Relaxed structures: P4/mbm KAlF4(001) on I-42d CuBS2(101)

2 cells of KAlF4(001) on 2 of CuBS2(101), with [100] along [010]; the film is strained by +3.3% and −0.1% in the plane and −0.4% along its normal. The learned potential PET-MAD placed the film on the substrate, for up to three pairs of terminations. DFT then relaxed up to 6 Å on each side of the interface, with the rest of the substrate held and the rest of the film rigid, and the same atoms of each slab alone.

The interface (12 Al, 20 B, 20 Cu, 48 F, 12 K and 40 S atoms), relaxed in r2SCAN+rVV10:
152
Lattice="4.9743 0 0 0 10.2938 0 0 0 53.76" pbc="T T F"
S 1.211 3.147 7.147
S 3.699 8.294 7.147
S 3.466 1.064 7.776
S 0.979 6.211 7.776
B 0.268 4.503 7.964
B 2.755 9.65 7.964
B 2.464 2.561 8.452
B 4.951 7.708 8.452
S 3.653 4.152 8.794
S 1.166 9.299 8.794
Cu 4.912 0.728 9.522
Cu 2.424 5.875 9.522
S 1.515 2.241 10.11
S 4.003 7.388 10.11
Cu 0.007 3.855 10.603
Cu 2.494 9.002 10.603
S 3.728 0.425 11.417
S 1.241 5.572 11.417
B 2.484 1.873 11.735
B 4.971 7.02 11.735
S 3.468 3.468 12.271
S 0.981 8.615 12.271
B 2.487 5.055 12.815
B 0 10.202 12.815
S 1.244 1.368 13.13
S 3.731 6.515 13.13
Cu 0 3.083 13.904
Cu 2.487 8.229 13.904
S 1.507 4.67 14.448
S 3.994 9.817 14.448
Cu 2.487 1.11 14.993
Cu 0 6.257 14.993
S 3.731 2.824 15.767
S 1.244 7.971 15.767
B 2.487 4.284 16.082
B 0 9.431 16.082
S 0.981 0.725 16.626
S 3.468 5.872 16.626
B 0 2.312 17.17
B 2.487 7.459 17.17
S 1.244 3.772 17.485
S 3.731 8.919 17.485
Cu 2.487 0.339 18.259
Cu 0 5.486 18.259
S 3.994 1.927 18.803
S 1.507 7.073 18.803
Cu 2.487 3.514 19.348
Cu 0 8.661 19.348
S 1.244 0.081 20.122
S 3.731 5.228 20.122
B 0 1.541 20.437
B 2.487 6.688 20.437
S 0.981 3.128 20.981
S 3.468 8.275 20.981
B 0 4.716 21.525
B 2.487 9.863 21.525
S 3.731 1.029 21.84
S 1.244 6.176 21.84
Cu 2.487 2.743 22.614
Cu 0 7.89 22.614
S 1.498 9.482 23.146
S 3.996 4.323 23.183
Cu 4.963 0.767 23.715
Cu 2.455 5.877 23.719
S 3.707 7.616 24.421
S 1.24 2.487 24.474
B 0.01 3.92 24.83
B 2.501 9.082 24.759
S 3.44 0.382 25.323
S 0.973 5.516 25.367
B 4.899 7.117 25.843
B 2.411 1.97 25.924
S 1.193 8.591 26.131
S 3.722 3.405 26.254
Cu 0.254 0.256 26.567
Cu 2.716 5.358 26.71
S 4.267 6.768 27.589
S 1.784 1.545 27.651
Cu 2.435 7.796 27.662
Cu 4.745 2.333 27.875
K 4.862 9.581 29.568
K 0.064 4.743 29.694
F 4.638 2.076 30.042
F 2.383 9.227 30.242
F 2.543 4.559 30.279
F 4.707 7.176 30.435
F 1.306 0.824 31.561
F 3.823 0.384 31.763
Al 4.841 1.91 31.837
F 0.887 3.429 31.847
Al 2.384 4.49 32.019
F 1.352 6.013 31.99
Al 2.341 9.637 31.962
F 3.382 2.957 32.095
F 3.872 5.528 32.218
Al 4.838 7.091 32.151
F 0.832 8.647 32.175
F 3.338 8.139 32.375
F 0.024 1.766 33.59
F 2.317 10.005 33.685
F 2.236 4.436 33.772
F 0.007 7.022 33.892
K 2.392 1.985 35.051
K 4.879 4.558 35.053
K 2.392 7.132 35.051
K 4.879 9.705 35.053
F 4.882 1.985 36.34
F 2.391 4.559 36.34
F 4.882 7.131 36.34
F 2.391 9.706 36.34
F 3.915 0.422 38.102
F 1.427 0.974 38.103
Al 4.88 1.985 38.102
F 3.356 2.994 38.1
F 0.868 3.549 38.102
Al 2.392 4.558 38.102
F 3.915 5.569 38.102
F 1.427 6.121 38.103
Al 4.88 7.132 38.102
F 3.356 8.141 38.1
F 0.868 8.696 38.102
Al 2.392 9.705 38.102
F 4.879 1.985 39.864
F 2.393 4.557 39.864
F 4.879 7.132 39.864
F 2.393 9.704 39.864
K 2.392 1.985 41.151
K 4.879 4.558 41.153
K 2.392 7.132 41.151
K 4.879 9.705 41.153
F 4.868 1.979 42.448
F 4.868 7.126 42.448
F 2.388 4.567 42.455
F 2.388 9.714 42.455
F 3.879 0.454 44.219
F 1.408 0.966 44.212
Al 4.871 1.987 44.211
F 3.358 3.004 44.211
F 0.886 3.522 44.194
Al 2.384 4.559 44.221
F 3.879 5.601 44.219
F 1.408 6.113 44.212
Al 4.871 7.134 44.211
F 3.358 8.151 44.211
F 0.886 8.668 44.194
Al 2.384 9.706 44.221
F 4.877 1.996 45.979
F 2.378 4.554 45.986
F 4.877 7.143 45.979
F 2.378 9.701 45.986
K 2.39 1.98 46.602
K 2.39 7.127 46.602

The strained slab of P4/mbm KAlF4(001) alone (12 Al, 48 F and 12 K atoms), relaxed in r2SCAN+rVV10:
72
Lattice="4.9743 0 0 0 10.2938 0 0 0 30.24" pbc="T T F"
K 4.923 4.582 6.651
K 4.923 9.728 6.652
F 4.783 2.014 7.242
F 4.783 7.162 7.245
F 2.445 4.441 7.252
F 2.445 9.583 7.253
F 1.383 0.905 8.888
F 1.383 6.052 8.89
F 3.896 0.402 9.013
Al 4.87 1.958 8.998
F 0.872 3.51 9.01
Al 2.387 4.527 9.012
F 3.896 5.548 9.015
Al 4.87 7.105 9.001
F 0.872 8.656 9.014
Al 2.387 9.674 9.012
F 3.373 2.992 9.153
F 3.373 8.139 9.158
F 4.962 1.902 10.759
F 2.333 4.618 10.77
F 4.962 7.048 10.762
F 2.333 9.769 10.77
K 2.408 1.991 12.064
K 4.895 4.564 12.065
K 2.408 7.138 12.064
K 4.895 9.711 12.065
F 4.897 1.991 13.352
F 2.407 4.565 13.352
F 4.897 7.138 13.352
F 2.407 9.711 13.352
F 3.931 0.428 15.115
F 1.443 0.98 15.116
Al 4.896 1.991 15.114
F 3.372 3 15.113
F 0.884 3.555 15.115
Al 2.408 4.564 15.114
F 3.931 5.575 15.115
F 1.443 6.127 15.116
Al 4.896 7.138 15.114
F 3.372 8.147 15.113
F 0.884 8.702 15.115
Al 2.408 9.711 15.114
F 4.895 1.991 16.877
F 2.409 4.563 16.876
F 4.895 7.138 16.877
F 2.409 9.71 16.876
K 2.408 1.991 18.164
K 4.895 4.564 18.165
K 2.408 7.138 18.164
K 4.895 9.711 18.165
F 4.884 1.985 19.461
F 2.404 4.573 19.468
F 4.884 7.132 19.461
F 2.404 9.72 19.468
F 3.895 0.46 21.232
F 1.424 0.972 21.225
Al 4.887 1.993 21.223
F 3.373 3.01 21.224
F 0.902 3.528 21.207
Al 2.4 4.565 21.234
F 3.895 5.607 21.232
F 1.424 6.119 21.225
Al 4.887 7.14 21.223
F 3.373 8.157 21.224
F 0.902 8.675 21.207
Al 2.4 9.712 21.234
F 4.893 2.002 22.991
F 2.394 4.561 22.998
F 4.893 7.149 22.991
F 2.394 9.707 22.998
K 2.406 1.986 23.615
K 2.406 7.133 23.615

The interface (12 Al, 20 B, 20 Cu, 48 F, 12 K and 40 S atoms), relaxed in r2SCAN+rVV10:
152
Lattice="4.9743 0 0 0 10.2938 0 0 0 53.76" pbc="T T F"
S 4.327 5.088 6.879
S 1.839 10.235 6.879
Cu 2.574 3.954 7.029
Cu 0.087 9.101 7.029
Cu 0.241 1.209 7.85
Cu 2.728 6.356 7.85
S 1.191 3.138 8.399
S 3.678 8.284 8.399
B 4.929 4.648 8.645
B 2.442 9.795 8.645
S 3.47 1.075 9.216
S 0.982 6.222 9.216
B 2.497 2.661 9.777
B 0.01 7.808 9.777
S 3.721 4.126 10.087
S 1.234 9.273 10.087
Cu 4.962 0.695 10.859
Cu 2.475 5.842 10.859
S 1.515 2.265 11.403
S 4.002 7.412 11.403
Cu 0 3.853 11.947
Cu 2.487 9 11.947
S 3.731 0.42 12.721
S 1.244 5.567 12.721
B 2.487 1.881 13.035
B 0 7.027 13.035
S 3.468 3.468 13.58
S 0.981 8.615 13.58
B 2.487 5.055 14.124
B 0 10.202 14.124
S 1.244 1.368 14.438
S 3.731 6.515 14.438
Cu 0 3.083 15.213
Cu 2.487 8.229 15.213
S 1.507 4.67 15.757
S 3.994 9.817 15.757
Cu 2.487 1.11 16.301
Cu 0 6.257 16.301
S 3.731 2.824 17.076
S 1.244 7.971 17.076
B 2.487 4.284 17.39
B 0 9.431 17.39
S 0.981 0.725 17.935
S 3.468 5.872 17.935
B 0 2.312 18.479
B 2.487 7.459 18.479
S 1.244 3.772 18.793
S 3.731 8.919 18.793
Cu 2.487 0.339 19.568
Cu 0 5.486 19.568
S 3.994 1.927 20.112
S 1.507 7.073 20.112
Cu 2.487 3.514 20.656
Cu 0 8.661 20.656
S 1.244 0.081 21.431
S 3.731 5.228 21.431
B 0 1.541 21.745
B 2.487 6.688 21.745
S 0.981 3.128 22.29
S 3.468 8.275 22.29
B 4.964 4.721 22.832
B 2.476 9.867 22.835
S 3.726 1.022 23.155
S 1.238 6.171 23.155
Cu 2.472 2.731 23.964
Cu 4.958 7.878 23.968
S 3.987 4.346 24.448
S 1.502 9.489 24.458
Cu 4.913 0.719 25.051
Cu 2.433 5.874 25.051
S 1.16 2.445 25.755
S 3.654 7.594 25.766
B 4.941 4.023 26.101
B 2.454 9.167 26.118
B 2.741 2.095 26.591
B 0.264 7.243 26.598
S 3.454 0.383 26.767
S 0.974 5.525 26.766
S 3.702 3.428 27.408
S 1.232 8.562 27.437
K 4.788 0.238 29.919
K 4.784 5.351 29.974
F 2.301 0.304 30.511
F 4.746 2.79 30.546
F 2.302 5.373 30.535
F 4.733 7.927 30.485
Al 4.769 7.957 32.249
F 1.288 8.997 32.207
Al 2.282 0.233 32.275
F 0.765 1.245 32.308
Al 4.768 2.8 32.3
F 1.286 3.848 32.295
F 3.796 4.359 32.327
Al 2.283 5.38 32.295
F 0.771 6.403 32.276
F 3.277 6.913 32.321
F 3.793 9.509 32.251
F 3.268 1.767 32.365
F 2.268 0.166 34.038
F 4.801 7.988 34.015
F 4.796 2.809 34.064
F 2.26 5.382 34.057
K 4.776 0.214 35.336
K 2.289 2.787 35.334
K 4.776 5.361 35.336
K 2.289 7.934 35.334
F 2.287 0.213 36.623
F 4.778 2.787 36.623
F 2.287 5.36 36.623
F 4.778 7.934 36.623
Al 2.289 0.214 38.385
F 0.765 1.223 38.385
F 3.253 1.778 38.383
Al 4.776 2.787 38.385
F 1.324 3.797 38.387
F 3.812 4.35 38.386
Al 2.289 5.361 38.385
F 0.765 6.37 38.385
F 3.253 6.925 38.383
Al 4.776 7.934 38.385
F 1.324 8.944 38.387
F 3.812 9.497 38.386
F 2.29 0.215 40.147
F 4.775 2.786 40.147
F 2.29 5.362 40.147
F 4.775 7.933 40.147
K 4.776 0.214 41.436
K 2.289 2.787 41.434
K 4.776 5.361 41.436
K 2.289 7.934 41.434
F 2.285 0.205 42.738
F 4.764 2.793 42.731
F 2.285 5.352 42.738
F 4.764 7.939 42.731
Al 2.28 0.213 44.504
F 0.782 1.25 44.477
F 3.254 1.768 44.494
Al 4.768 2.785 44.494
F 1.305 3.806 44.495
F 3.776 4.318 44.502
Al 2.28 5.36 44.504
F 0.782 6.397 44.477
F 3.254 6.915 44.494
Al 4.768 7.932 44.494
F 1.305 8.953 44.495
F 3.776 9.465 44.502
F 2.275 0.217 46.269
F 4.774 2.776 46.262
F 2.275 5.364 46.269
F 4.774 7.923 46.262
K 2.287 2.791 46.885
K 2.287 7.938 46.885
